Relaxed structures from a DFT study of a Si vacancy near the interface of SiO2 on Si(110)

They can include metastable forms and reference structures, such as a clean host or a free molecule. Learned potentials proposed many of the starting structures, and made any amorphous part.

A periodic cell (H6O73Si151, charge +1, net moment 1 μB), relaxed in r2SCAN:
230
Lattice="10.8886 0 0 0 11.5491 0 -0.1241 0.8352 31.0585" pbc="T T T"
Si 1.533 4.115 0.52
Si 1.51 0.331 0.602
Si 7.931 2.176 0.623
Si 7.965 6.101 0.628
Si 2.876 6.065 0.67
Si 1.445 7.915 0.668
Si 2.731 9.885 0.704
Si 6.636 0.227 0.837
Si 2.914 2.217 0.756
Si 6.678 4.152 0.84
Si 8.076 9.943 0.799
Si 6.692 8.054 0.852
Si 9.511 2.223 2.427
Si 0.035 4.14 2.423
Si 9.523 6.064 2.443
Si 0.018 0.319 2.487
Si 0.004 7.977 2.549
Si 9.552 9.929 2.614
Si 4.074 6.064 2.694
Si 3.995 9.907 2.698
Si 5.347 0.272 2.766
Si 4.052 2.231 2.784
Si 5.403 4.142 2.774
Si 5.385 8.018 2.773
Si 8.184 2.221 4.438
Si 8.188 6.071 4.449
Si 1.301 0.308 4.503
Si 1.281 4.16 4.469
Si 1.301 7.989 4.533
Si 8.182 9.925 4.544
Si 6.82 0.296 4.577
Si 2.634 2.238 4.613
Si 6.839 4.148 4.59
Si 2.661 6.068 4.556
Si 6.828 7.998 4.599
Si 2.638 9.922 4.589
Si 10.832 0.306 6.441
Si 9.493 2.232 6.413
Si 10.836 4.168 6.421
Si 9.474 6.094 6.432
Si 5.423 0.303 6.478
Si 4.061 2.234 6.481
Si 5.442 4.148 6.482
Si 4.065 6.074 6.462
Si 5.426 8.006 6.494
Si 10.855 7.994 6.47
Si 4.052 9.928 6.486
Si 9.501 9.921 6.488
Si 8.121 2.216 8.336
Si 1.333 4.164 8.339
Si 1.375 0.312 8.361
Si 6.75 0.297 8.421
Si 2.708 2.251 8.394
Si 6.78 4.167 8.414
Si 2.71 6.077 8.384
Si 8.106 6.108 8.372
Si 1.339 7.997 8.39
Si 2.701 9.919 8.43
Si 8.119 9.935 8.39
Si 6.716 8.034 8.463
Si 10.733 0.308 10.115
Si 5.385 0.297 10.346
Si 4.059 2.239 10.313
Si 9.49 2.265 10.287
Si -0.021 4.176 10.264
Si 5.427 4.162 10.331
Si 4.055 6.091 10.32
Si 9.486 6.087 10.277
Si -0.005 7.982 10.324
Si 9.504 9.889 10.334
Si 5.335 8.063 10.407
Si 3.9 10.013 10.465
Si 8.152 2.18 12.208
Si 2.703 2.279 12.202
Si 6.795 4.123 12.243
Si 1.328 4.176 12.194
Si 2.712 6.094 12.236
Si 8.136 6.057 12.205
Si 6.783 11.809 12.234
Si 1.315 8.017 12.29
Si 6.768 7.994 12.278
Si 8.153 9.894 12.253
Si 2.45 10.074 12.443
Si 9.681 2.055 13.987
Si 0.225 11.618 13.951
Si 4.062 2.166 14.112
Si -0.01 4.075 14.111
Si 5.421 4.096 14.15
Si 9.49 6.002 14.123
Si 4.092 6.061 14.14
Si 5.42 11.813 14.15
Si -0.031 7.902 14.211
Si 5.4 7.999 14.198
Si 3.998 9.922 14.245
Si 9.548 9.851 14.15
Si 8.325 2.116 15.94
Si 1.477 4.077 15.941
Si 6.849 4.021 16.018
Si 2.731 6.037 16.035
Si 8.065 6.018 15.976
Si 8.111 9.888 16.037
Si 1.359 11.797 16.037
Si 6.82 11.834 16.038
Si 2.781 2.131 16.057
Si 1.311 7.935 16.168
Si 6.712 7.979 16.171
Si 2.694 9.861 16.223
Si 0.191 4.173 17.839
Si 9.502 5.909 17.797
Si 9.676 2.294 17.895
Si 4.141 2.144 17.994
Si 5.508 4.049 17.985
Si 4.078 5.936 17.951
Si 10.684 7.927 18.005
Si 9.439 9.935 17.951
Si -0.017 11.784 17.99
Si 5.497 11.772 17.991
Si 5.312 7.908 18.16
Si 4.033 9.947 18.186
O 8.599 2.717 19.074
O 8.601 5.472 19.113
H 3.245 2.163 19.189
O 1.015 4.329 19.27
O 3.161 5.86 19.311
O 8.566 10.078 19.345
O 0.94 11.579 19.314
O 6.469 11.697 19.316
O 6.394 4.077 19.383
O 6.123 7.631 19.582
O 3.203 10.281 19.581
Si 7.982 4.087 19.696
Si 1.937 5.297 20.197
Si 0.31 7.902 20.287
Si 1.804 10.654 20.335
Si 7.46 10.829 20.253
O 1.087 9.258 20.708
O 1.094 6.556 20.757
H 9.886 7.918 20.957
Si 6.127 8.157 21.111
O 6.676 9.68 21.078
O 8.353 4.062 21.243
O 8.114 11.87 21.299
O 2.496 4.471 21.451
O 1.934 11.465 21.711
O 4.64 8.193 21.767
O 6.996 7.177 22.079
O 4.96 3.961 22.341
O 3.114 2.074 22.369
Si 3.368 3.663 22.519
Si 8.756 4.575 22.706
Si 7.718 0.817 22.791
O 6.62 1.994 22.776
O 9.206 6.14 22.769
Si 2.089 0.962 22.936
O 9.992 3.711 23.253
Si 8.12 7.245 23.263
O 0.722 1.677 23.425
Si 6.096 3.4 23.367
Si 4.457 8.314 23.377
O 8.431 8.841 23.43
O 9.043 1.27 23.567
O 7.383 4.366 23.56
O 7.035 11.142 23.56
O 3.21 9.254 23.741
Si 10.228 2.278 23.973
O 2.949 4.037 24.048
O 4.136 6.843 23.993
O 5.832 8.904 24.013
Si 7.243 9.687 24.184
O 2.689 11.744 24.232
H 0.361 9.182 24.622
O 0.786 10.041 24.588
Si 2.384 10.233 24.735
O 5.362 3.269 24.816
O 7.851 6.822 24.824
Si 3.913 3.788 25.337
Si 3.628 6.688 25.529
O 10.144 2.518 25.582
O 2.026 6.965 25.629
O 7.606 9.895 25.746
O 10.308 7.158 25.906
O 9.099 4.876 26.128
O 4.012 5.221 26.095
Si 8.832 6.469 26.068
O 3.281 2.67 26.303
O 2.86 9.992 26.271
H 6.723 12.248 26.254
O 4.396 7.834 26.362
Si 9.482 3.429 26.744
Si 0.826 7.026 26.708
Si 6.786 10.878 26.76
O 5.309 10.287 26.933
Si 4.084 9.27 27.044
O 8.138 2.8 27.409
O 8.152 7.036 27.419
O 1.383 1.294 27.573
O 0.901 5.731 27.644
Si 2.662 2.265 27.725
O 1.026 8.281 27.696
O 10.488 3.568 28.011
O 7.482 10.855 28.222
O 9.87 12.019 28.343
O 2.191 3.61 28.507
O 9.693 9.415 28.501
O 3.747 1.469 28.632
Si 0.812 4.451 28.598
O 3.869 8.906 28.612
O 7.381 4.958 28.717
Si 0.547 12.114 28.742
Si 7.458 3.359 28.768
Si 7.428 6.558 28.773
O 5.936 2.839 28.855
O 5.922 7.155 28.862
Si 0.367 9.171 28.851
O 1.12 10.606 28.923
Si 8.935 10.798 28.875
Si 4.768 8.007 29.619
Si 4.812 2.054 29.693
O 8.307 2.92 30.094
O 0.574 4.88 30.144
O 8.304 6.995 30.084
O 0.673 1.328 30.173
O 0.479 8.509 30.323
O 3.771 7.01 30.426
O 8.851 10.89 30.485
O 5.534 0.893 30.559
O 5.513 9.01 30.646
H 3.56 10.718 30.63
O 4.02 3.038 30.708
H 5.587 5.045 30.774

A periodic cell (H6O73Si151, charge +1, net moment 1 μB), relaxed in r2SCAN:
230
Lattice="10.8886 0 0 0 11.5491 0 -0.1241 0.8352 31.0585" pbc="T T T"
Si 1.524 4.081 0.533
Si 1.507 0.305 0.625
Si 7.929 2.153 0.641
Si 7.959 6.078 0.646
Si 2.869 6.036 0.68
Si 1.44 7.888 0.673
Si 2.728 9.857 0.719
Si 6.631 0.203 0.848
Si 2.91 2.188 0.784
Si 8.07 9.919 0.819
Si 6.672 4.128 0.858
Si 6.685 8.03 0.866
Si 0.03 4.109 2.441
Si 0.009 0.288 2.507
Si 9.502 2.194 2.451
Si 9.517 6.034 2.463
Si -0.009 7.953 2.558
Si 4.067 6.035 2.709
Si 3.992 9.877 2.711
Si 9.535 9.901 2.655
Si 5.35 0.239 2.783
Si 4.055 2.197 2.808
Si 5.399 4.114 2.796
Si 5.383 7.987 2.791
Si 1.284 0.274 4.525
Si 8.18 2.19 4.468
Si 1.287 4.121 4.485
Si 8.185 6.035 4.474
Si 1.289 7.962 4.545
Si 6.815 0.263 4.604
Si 2.633 2.196 4.636
Si 6.828 4.116 4.617
Si 2.649 6.043 4.572
Si 6.825 7.965 4.622
Si 2.63 9.892 4.596
Si 8.179 9.893 4.616
Si 9.491 2.195 6.438
Si 10.849 4.12 6.438
Si 9.494 6.047 6.445
Si 5.42 0.265 6.507
Si 10.844 0.268 6.482
Si 4.047 2.191 6.519
Si 5.416 4.119 6.508
Si 4.048 6.046 6.481
Si 5.421 7.971 6.516
Si 10.846 7.968 6.493
Si 4.045 9.894 6.49
Si 9.496 9.894 6.583
Si 1.32 0.26 8.409
Si 6.768 0.265 8.441
Si 2.692 2.183 8.438
Si 8.119 2.195 8.37
Si 1.334 4.118 8.373
Si 6.763 4.128 8.425
Si 2.691 6.052 8.41
Si 8.121 6.051 8.371
Si 1.323 7.977 8.416
Si 2.695 9.893 8.425
Si 6.765 7.977 8.455
Si 8.131 9.893 8.548
Si 9.479 2.192 10.29
Si 5.402 4.126 10.349
Si 10.833 4.122 10.277
Si 4.046 6.066 10.338
Si 9.479 6.053 10.295
Si 10.836 7.978 10.349
Si 10.835 11.811 10.343
Si 4.064 2.193 10.353
Si 5.422 7.986 10.383
Si 4.047 9.895 10.362
Si 5.428 11.799 10.369
Si 9.473 9.896 10.561
Si 2.675 2.211 12.241
Si 8.115 2.186 12.212
Si 1.299 4.134 12.197
Si 2.667 6.039 12.247
Si 8.112 6.047 12.21
Si 1.331 11.827 12.235
Si 6.76 4.121 12.26
Si 1.307 8.002 12.267
Si 6.76 7.982 12.347
Si 2.689 9.906 12.289
Si 6.778 11.797 12.318
Si 8.139 9.871 12.652
Si 4.03 2.207 14.143
Si 9.486 2.201 14.103
Si -0.033 4.122 14.121
Si 9.445 6.059 14.131
Si 5.389 4.11 14.175
Si 4.028 6.05 14.151
Si 0.02 7.86 14.215
Si 5.355 7.958 14.23
Si 4.016 9.897 14.239
Si 5.366 11.84 14.182
Si 0.038 11.91 14.169
Si 8.133 9.853 15.592
Si 8.188 2.186 16.031
Si 1.408 4.106 15.969
Si 8.044 6.035 16.001
Si 2.666 6.051 16.032
Si 6.822 11.8 16.011
Si 2.75 2.185 16.082
Si 6.755 4.082 16.08
Si 6.717 8.005 16.145
Si 1.322 11.856 16.121
Si 1.258 7.993 16.197
Si 2.654 9.9 16.182
Si 9.378 9.97 17.698
Si 9.475 5.927 17.82
Si 9.596 2.324 17.939
Si 0.146 4.179 17.88
Si 4.128 2.161 17.991
Si 5.429 4.106 18.041
Si 4.001 5.996 17.963
Si 10.611 7.975 18.002
Si 5.465 11.766 17.958
Si 10.799 11.812 18.01
Si 5.299 7.939 18.144
Si 3.978 9.966 18.156
O 8.351 10.146 18.993
O 8.518 2.758 19.111
O 8.55 5.518 19.128
H 3.25 2.071 19.197
O 1.03 4.306 19.277
O 3.06 6.003 19.31
O 6.33 4.156 19.426
O 0.764 11.509 19.38
O 6.318 11.738 19.364
O 3.111 10.317 19.522
O 6.074 7.603 19.572
Si 7.923 4.142 19.723
Si 7.418 10.834 20.133
Si 1.887 5.336 20.202
Si 0.236 7.93 20.296
Si 1.74 10.641 20.347
O 0.944 6.533 20.742
O 1.095 9.219 20.76
H 9.803 7.999 20.948
O 6.759 9.64 20.998
Si 6.138 8.15 21.094
O 8.148 11.832 21.179
O 8.324 4.112 21.258
O 2.516 4.543 21.444
O 1.915 11.471 21.705
O 4.662 8.247 21.765
O 6.992 7.175 22.082
O 3.084 2.1 22.305
O 4.968 3.952 22.315
Si 3.37 3.681 22.49
Si 7.748 0.801 22.675
O 6.656 1.991 22.672
Si 8.747 4.582 22.728
O 9.199 6.144 22.797
Si 2.093 0.978 22.919
O 9.991 3.709 23.242
Si 6.105 3.363 23.327
Si 8.11 7.25 23.279
O 0.737 1.689 23.439
Si 4.468 8.341 23.377
O 8.434 8.841 23.429
O 9.073 1.249 23.455
O 7.053 11.14 23.458
O 7.378 4.337 23.58
O 3.217 9.275 23.738
Si 10.218 2.266 23.947
O 2.958 4.026 24.026
O 4.138 6.863 23.973
O 5.842 8.929 24.021
Si 7.254 9.719 24.158
O 2.73 11.772 24.205
O 0.811 10.1 24.597
H 0.37 9.253 24.689
Si 2.413 10.269 24.735
O 5.353 3.187 24.764
O 7.839 6.827 24.84
Si 3.928 3.757 25.308
Si 3.638 6.668 25.51
O 10.079 2.484 25.555
O 2.031 6.911 25.633
O 7.63 9.973 25.708
O 10.308 7.136 25.908
O 4.064 5.199 26.044
O 9.084 4.86 26.122
Si 8.827 6.457 26.077
H 6.671 0.72 26.288
O 3.283 2.662 26.29
O 2.897 10.012 26.265
O 4.387 7.816 26.355
Si 9.464 3.41 26.735
Si 0.829 7.011 26.71
Si 6.794 10.893 26.767
O 5.346 10.238 26.947
Si 4.097 9.252 27.046
O 8.133 2.786 27.426
O 8.155 7.024 27.432
O 1.391 1.288 27.577
Si 2.67 2.262 27.719
O 0.883 5.745 27.686
O 1.035 8.293 27.662
O 10.501 3.551 27.977
O 7.506 10.859 28.219
O 9.884 12.012 28.369
O 2.198 3.613 28.488
O 9.708 9.409 28.508
O 3.758 1.469 28.623
Si 0.808 4.434 28.601
O 3.871 8.882 28.612
O 7.395 4.945 28.73
Si 7.462 3.347 28.79
Si 7.43 6.545 28.788
Si 0.385 9.161 28.844
Si 0.564 12.105 28.754
O 5.938 2.837 28.883
O 5.92 7.133 28.87
O 1.138 10.596 28.923
Si 8.949 10.789 28.893
Si 4.764 7.985 29.628
Si 4.809 2.042 29.706
O 8.314 2.904 30.113
O 8.3 6.983 30.101
O 0.697 1.316 30.183
O 0.565 4.826 30.155
O 0.504 8.483 30.307
O 3.763 6.992 30.434
O 8.851 10.861 30.505
O 5.527 0.876 30.568
H 3.552 10.696 30.641
O 4.004 3.013 30.722
O 5.51 8.986 30.656
H 5.58 5.02 30.793

A periodic cell (H6O73Si151, charge +1, net moment 1 μB), relaxed in r2SCAN:
230
Lattice="10.8886 0 0 0 11.5491 0 -0.1241 0.8352 31.0585" pbc="T T T"
Si 1.523 4.107 0.535
Si 1.501 0.33 0.613
Si 7.923 2.175 0.639
Si 7.961 6.1 0.63
Si 2.865 6.059 0.685
Si 1.437 7.912 0.679
Si 2.723 9.883 0.711
Si 2.907 2.212 0.773
Si 6.672 4.152 0.848
Si 8.068 9.944 0.809
Si 6.628 0.226 0.852
Si 6.688 8.052 0.859
Si 9.5 2.221 2.449
Si 0.025 4.137 2.438
Si 0.011 0.32 2.5
Si 9.515 6.063 2.451
Si -0.007 7.979 2.558
Si 9.541 9.93 2.625
Si 4.065 6.062 2.708
Si 3.986 9.906 2.704
Si 5.34 0.271 2.779
Si 4.047 2.23 2.8
Si 5.399 4.141 2.785
Si 5.377 8.015 2.779
Si 1.284 0.311 4.519
Si 8.175 2.223 4.468
Si 1.274 4.156 4.483
Si 8.181 6.072 4.459
Si 1.29 7.992 4.542
Si 6.813 0.297 4.59
Si 2.627 2.236 4.627
Si 6.83 4.15 4.604
Si 2.645 6.07 4.566
Si 6.818 8 4.606
Si 2.626 9.926 4.591
Si 8.178 9.924 4.561
Si 9.489 2.231 6.447
Si 10.833 4.165 6.436
Si 9.476 6.091 6.439
Si 5.412 0.31 6.485
Si 10.844 0.309 6.473
Si 4.046 2.237 6.505
Si 5.42 4.156 6.49
Si 4.047 6.078 6.469
Si 5.41 8.007 6.498
Si 10.848 8 6.484
Si 4.04 9.935 6.485
Si 9.495 9.931 6.503
Si 1.325 0.317 8.404
Si 6.752 0.311 8.421
Si 2.686 2.239 8.417
Si 8.098 2.241 8.376
Si 1.322 4.164 8.361
Si 6.757 4.172 8.421
Si 2.699 6.078 8.397
Si 8.103 6.106 8.371
Si 1.338 8.011 8.405
Si 6.73 8.03 8.442
Si 2.69 9.945 8.422
Si 8.116 9.935 8.413
Si 5.385 0.326 10.331
Si 10.842 0.311 10.336
Si 9.505 2.248 10.314
Si -0.042 4.186 10.284
Si 5.396 4.151 10.333
Si 4.045 6.102 10.338
Si 9.482 6.107 10.278
Si -0.027 8.018 10.326
Si 9.487 9.936 10.326
Si 4.015 2.238 10.363
Si 5.373 8.045 10.381
Si 3.984 9.975 10.399
Si 8.006 2.237 12.114
Si 1.304 4.185 12.213
Si 2.684 6.103 12.247
Si 8.139 6.117 12.208
Si 2.629 2.241 12.27
Si 6.767 4.203 12.275
Si 1.317 8.037 12.271
Si 6.757 8.03 12.287
Si 8.153 9.92 12.258
Si 2.595 10.01 12.342
Si 6.762 11.819 12.272
Si 1.15 0.403 12.369
Si 4.051 2.199 14.137
Si -0.024 4.233 14.13
Si 4.075 6.091 14.146
Si 9.487 6.136 14.127
Si 5.403 4.121 14.175
Si -0.014 8.041 14.204
Si 5.396 8.017 14.218
Si 4.006 9.931 14.239
Si 9.461 9.942 14.219
Si 5.399 11.836 14.177
Si 10.593 0.457 14.344
Si 8.518 2.014 15.702
Si 6.961 3.964 15.927
Si 1.464 4.129 15.942
Si 8.075 6.027 15.979
Si 2.712 6.094 16.032
Si 6.86 11.854 16.017
Si 2.759 2.181 16.078
Si 8.049 9.846 16.087
Si 1.275 11.891 16.121
Si 6.67 7.944 16.204
Si 1.294 7.994 16.17
Si 2.638 9.935 16.171
Si 9.681 2.311 17.814
Si 0.186 4.195 17.835
Si 9.509 5.938 17.8
Si 5.574 4.05 17.894
Si 4.089 5.922 17.916
Si 4.164 2.184 17.983
Si 10.681 7.959 18.011
Si 9.408 9.946 17.98
Si 5.514 11.809 17.97
Si 3.995 10.007 18.137
Si -0.049 11.806 18.068
Si 5.25 7.923 18.163
O 8.525 2.764 18.902
O 8.612 5.511 19.123
H 3.32 2.241 19.213
O 6.387 4.138 19.336
O 0.992 4.304 19.279
O 3.23 5.69 19.294
O 6.456 11.693 19.309
O 8.543 10.057 19.382
O 0.854 11.615 19.426
O 3.175 10.377 19.529
Si 7.976 4.109 19.643
O 6.063 7.678 19.585
Si 1.96 5.247 20.184
Si 0.36 7.899 20.277
Si 7.433 10.83 20.267
Si 1.799 10.677 20.359
O 1.181 6.562 20.697
O 1.144 9.247 20.706
H 9.954 7.891 20.98
Si 6.082 8.177 21.122
O 6.633 9.699 21.1
O 8.38 3.997 21.183
O 8.091 11.878 21.301
O 2.454 4.435 21.471
O 4.599 8.207 21.786
O 1.957 11.44 21.758
O 6.958 7.181 22.068
O 4.935 3.952 22.334
O 3.112 2.056 22.405
Si 3.348 3.648 22.536
Si 8.745 4.553 22.65
O 9.172 6.125 22.703
Si 7.698 0.811 22.8
O 6.587 1.976 22.784
Si 2.08 0.952 22.971
O 9.975 3.706 23.239
Si 8.099 7.225 23.24
O 0.703 1.67 23.426
Si 6.076 3.394 23.354
Si 4.432 8.316 23.399
O 8.413 8.82 23.421
O 7.366 4.361 23.494
O 9.021 1.274 23.571
O 7.032 11.128 23.568
O 3.195 9.26 23.779
Si 10.21 2.279 23.972
O 4.113 6.841 24.005
O 5.819 8.894 24.021
O 2.94 4.034 24.064
Si 7.234 9.67 24.188
O 2.662 11.748 24.281
O 0.766 10.035 24.628
H 0.344 9.174 24.665
O 5.363 3.286 24.815
O 7.852 6.79 24.802
Si 2.364 10.232 24.776
Si 3.911 3.787 25.349
Si 3.611 6.683 25.543
O 10.131 2.519 25.58
O 2.009 6.953 25.645
O 7.599 9.874 25.75
O 10.293 7.149 25.911
O 9.084 4.864 26.136
O 4.004 5.218 26.109
Si 8.817 6.456 26.064
H 6.713 12.228 26.244
O 3.292 2.662 26.313
O 2.846 9.992 26.308
O 4.379 7.83 26.372
Si 0.807 7.02 26.722
Si 9.471 3.419 26.753
Si 6.782 10.863 26.763
O 5.306 10.271 26.949
Si 4.074 9.263 27.065
O 8.131 2.788 27.423
O 8.123 7.028 27.407
O 1.383 1.289 27.58
Si 2.661 2.262 27.733
O 0.875 5.732 27.666
O 1.009 8.28 27.701
O 10.483 3.556 28.014
O 7.481 10.857 28.222
O 9.868 12.018 28.35
O 2.186 3.611 28.504
O 9.684 9.414 28.514
O 3.743 1.469 28.645
Si 0.802 4.442 28.609
O 3.858 8.893 28.631
O 7.386 4.952 28.724
Si 7.454 3.353 28.783
Si 7.418 6.552 28.774
Si 0.545 12.112 28.751
O 5.93 2.84 28.871
O 5.908 7.14 28.87
Si 0.358 9.168 28.863
O 1.114 10.602 28.934
Si 8.93 10.8 28.883
Si 4.761 7.995 29.634
Si 4.806 2.054 29.707
O 8.302 2.914 30.11
O 8.295 6.997 30.082
O 0.672 1.329 30.18
O 0.565 4.862 30.158
O 0.472 8.503 30.332
O 3.765 7 30.445
O 8.84 10.896 30.493
O 5.526 0.893 30.573
H 3.549 10.717 30.635
O 4.01 3.037 30.721
O 5.511 9.003 30.651
H 5.581 5.041 30.783

A periodic cell (H6O73Si151, charge +2), relaxed in r2SCAN:
230
Lattice="10.8886 0 0 0 11.5491 0 -0.1241 0.8352 31.0585" pbc="T T T"
Si 1.536 4.099 0.512
Si 1.514 0.316 0.59
Si 7.934 2.158 0.609
Si 7.966 6.082 0.621
Si 2.918 2.2 0.747
Si 2.879 6.048 0.658
Si 1.448 7.899 0.651
Si 2.734 9.868 0.681
Si 6.639 0.208 0.822
Si 6.681 4.132 0.83
Si 6.696 8.037 0.842
Si 8.082 9.925 0.787
Si 9.515 2.201 2.415
Si 0.039 4.117 2.414
Si 9.529 6.042 2.432
Si 0.022 0.298 2.479
Si 0.007 7.956 2.535
Si 9.557 9.909 2.604
Si 4.08 6.044 2.682
Si 3.997 9.886 2.675
Si 5.35 0.25 2.752
Si 4.057 2.208 2.776
Si 5.407 4.119 2.765
Si 5.388 7.997 2.761
Si 8.19 2.196 4.425
Si 8.193 6.045 4.435
Si 1.305 0.285 4.496
Si 1.289 4.135 4.455
Si 2.666 6.043 4.541
Si 1.304 7.964 4.517
Si 8.186 9.902 4.531
Si 6.825 0.274 4.562
Si 2.639 2.212 4.604
Si 6.844 4.124 4.579
Si 6.836 7.974 4.582
Si 2.641 9.898 4.564
Si 10.838 0.278 6.438
Si 9.501 2.208 6.402
Si 10.846 4.138 6.407
Si 4.07 6.048 6.445
Si 9.482 6.059 6.415
Si 5.429 0.278 6.46
Si 4.066 2.208 6.472
Si 5.445 4.12 6.471
Si 5.433 7.977 6.474
Si 10.855 7.967 6.454
Si 4.061 9.901 6.451
Si 9.507 9.897 6.474
Si 8.138 2.189 8.33
Si 1.335 4.141 8.329
Si 1.373 0.281 8.367
Si 6.769 0.275 8.393
Si 2.699 2.221 8.378
Si 6.774 4.125 8.408
Si 2.71 6.054 8.363
Si 8.116 6.061 8.357
Si 1.341 7.973 8.371
Si 6.748 7.993 8.423
Si 2.71 9.889 8.385
Si 8.13 9.906 8.377
Si 10.778 0.284 10.17
Si -0.027 4.152 10.249
Si 4.042 2.174 10.3
Si 9.499 2.236 10.286
Si 5.407 4.13 10.335
Si 4.047 6.06 10.301
Si 9.486 6.068 10.27
Si -0.009 7.968 10.301
Si 9.51 9.883 10.32
Si 5.421 11.818 10.323
Si 5.394 7.991 10.367
Si 4.005 9.939 10.355
Si 8.131 2.195 12.194
Si 2.757 2.326 12.248
Si 6.777 4.128 12.24
Si 1.284 4.154 12.202
Si 2.722 6.068 12.229
Si 8.139 6.053 12.201
Si 8.155 9.897 12.234
Si 6.788 11.81 12.23
Si 1.307 7.999 12.265
Si 6.779 7.991 12.272
Si 2.68 9.9 12.312
Si 9.567 2.184 14.042
Si -0.027 4.134 14.143
Si 4.081 6.07 14.145
Si 9.485 6.061 14.126
Si 9.53 9.892 14.141
Si 0.034 11.798 14.127
Si 4.072 2.155 14.167
Si 5.414 4.113 14.155
Si -0.019 7.961 14.209
Si 5.418 7.991 14.199
Si 4.022 9.921 14.244
Si 5.437 11.809 14.152
Si 8.259 2.167 16
Si 1.469 4.111 15.963
Si 8.062 6.045 15.983
Si 2.725 6.066 16.042
Si 8.105 9.912 16.047
Si 2.773 2.167 16.099
Si 6.807 4.07 16.056
Si 1.357 11.838 16.077
Si 6.803 11.85 16.058
Si 1.301 7.961 16.175
Si 6.711 7.998 16.185
Si 2.682 9.883 16.205
Si 9.496 5.932 17.812
Si 9.656 2.324 17.924
Si 0.183 4.195 17.864
Si 4.133 2.169 18.036
Si 5.478 4.089 18.028
Si 4.053 5.974 17.974
Si 10.683 7.946 18.02
Si 9.434 9.949 17.961
Si -0.035 11.808 18.026
Si 5.481 11.791 18.013
Si 5.306 7.934 18.173
Si 4.015 9.967 18.185
O 8.587 2.748 19.102
O 8.585 5.501 19.117
H 3.227 2.173 19.222
O 1.009 4.346 19.289
O 3.11 5.93 19.312
O 8.55 10.089 19.343
O 0.912 11.601 19.349
O 6.462 11.711 19.322
O 6.382 4.114 19.407
O 6.116 7.654 19.587
O 3.165 10.286 19.564
Si 7.971 4.122 19.724
Si 1.921 5.325 20.223
Si 0.288 7.917 20.315
Si 7.453 10.843 20.266
Si 1.788 10.666 20.357
O 1.066 9.274 20.729
O 1.056 6.565 20.789
H 9.85 7.942 20.952
Si 6.124 8.171 21.125
O 6.667 9.696 21.082
O 8.349 4.103 21.261
O 8.118 11.884 21.297
O 2.518 4.497 21.451
O 1.952 11.477 21.722
O 4.636 8.202 21.771
O 7.004 7.191 22.078
O 4.974 3.978 22.348
O 3.125 2.092 22.359
Si 3.382 3.679 22.525
Si 8.764 4.597 22.731
Si 7.729 0.833 22.795
O 6.638 2.016 22.772
O 9.213 6.161 22.784
Si 2.106 0.981 22.945
O 10.001 3.723 23.254
Si 8.121 7.264 23.273
O 0.738 1.696 23.424
Si 6.107 3.413 23.378
Si 4.452 8.327 23.384
O 8.428 8.86 23.433
O 9.062 1.276 23.558
O 7.392 4.38 23.581
O 7.038 11.161 23.56
O 3.206 9.267 23.744
Si 10.241 2.289 23.973
O 4.138 6.852 23.992
O 5.831 8.921 24.008
O 2.957 4.046 24.05
Si 7.24 9.706 24.189
O 2.709 11.762 24.236
O 0.788 10.08 24.584
H 0.346 9.233 24.667
Si 2.388 10.252 24.741
O 5.365 3.268 24.82
O 7.848 6.838 24.831
Si 3.918 3.792 25.343
Si 3.632 6.691 25.529
O 10.152 2.524 25.579
O 2.029 6.958 25.626
O 7.6 9.911 25.751
O 10.31 7.159 25.904
O 9.099 4.878 26.119
O 4.023 5.226 26.097
Si 8.834 6.472 26.067
H 6.715 0.711 26.274
O 3.28 2.675 26.303
O 2.857 9.999 26.275
O 4.396 7.842 26.358
Si 9.483 3.432 26.738
Si 0.829 7.023 26.704
Si 6.78 10.887 26.772
O 5.304 10.294 26.943
Si 4.08 9.274 27.047
O 8.139 2.797 27.397
O 8.156 7.032 27.421
O 1.381 1.291 27.569
O 0.902 5.734 27.65
Si 2.659 2.263 27.722
O 1.033 8.283 27.684
O 10.484 3.57 28.008
O 7.479 10.851 28.233
O 9.868 12.013 28.338
O 2.189 3.605 28.51
O 9.695 9.408 28.491
O 3.744 1.462 28.627
Si 0.811 4.448 28.595
O 3.866 8.898 28.614
O 7.382 4.948 28.718
Si 0.545 12.109 28.736
Si 7.46 3.349 28.758
Si 7.429 6.548 28.769
Si 0.369 9.165 28.842
O 5.94 2.826 28.85
O 5.924 7.145 28.859
O 1.119 10.602 28.925
Si 8.938 10.79 28.869
Si 4.768 7.995 29.612
Si 4.815 2.04 29.683
O 8.311 2.905 30.084
O 0.57 4.87 30.145
O 8.306 6.983 30.081
O 0.67 1.322 30.169
O 0.48 8.494 30.311
O 3.774 6.993 30.419
O 5.534 0.876 30.549
O 8.865 10.875 30.483
O 5.511 8.995 30.645
H 3.563 10.703 30.609
O 4.029 3.022 30.708
H 5.584 5.029 30.77
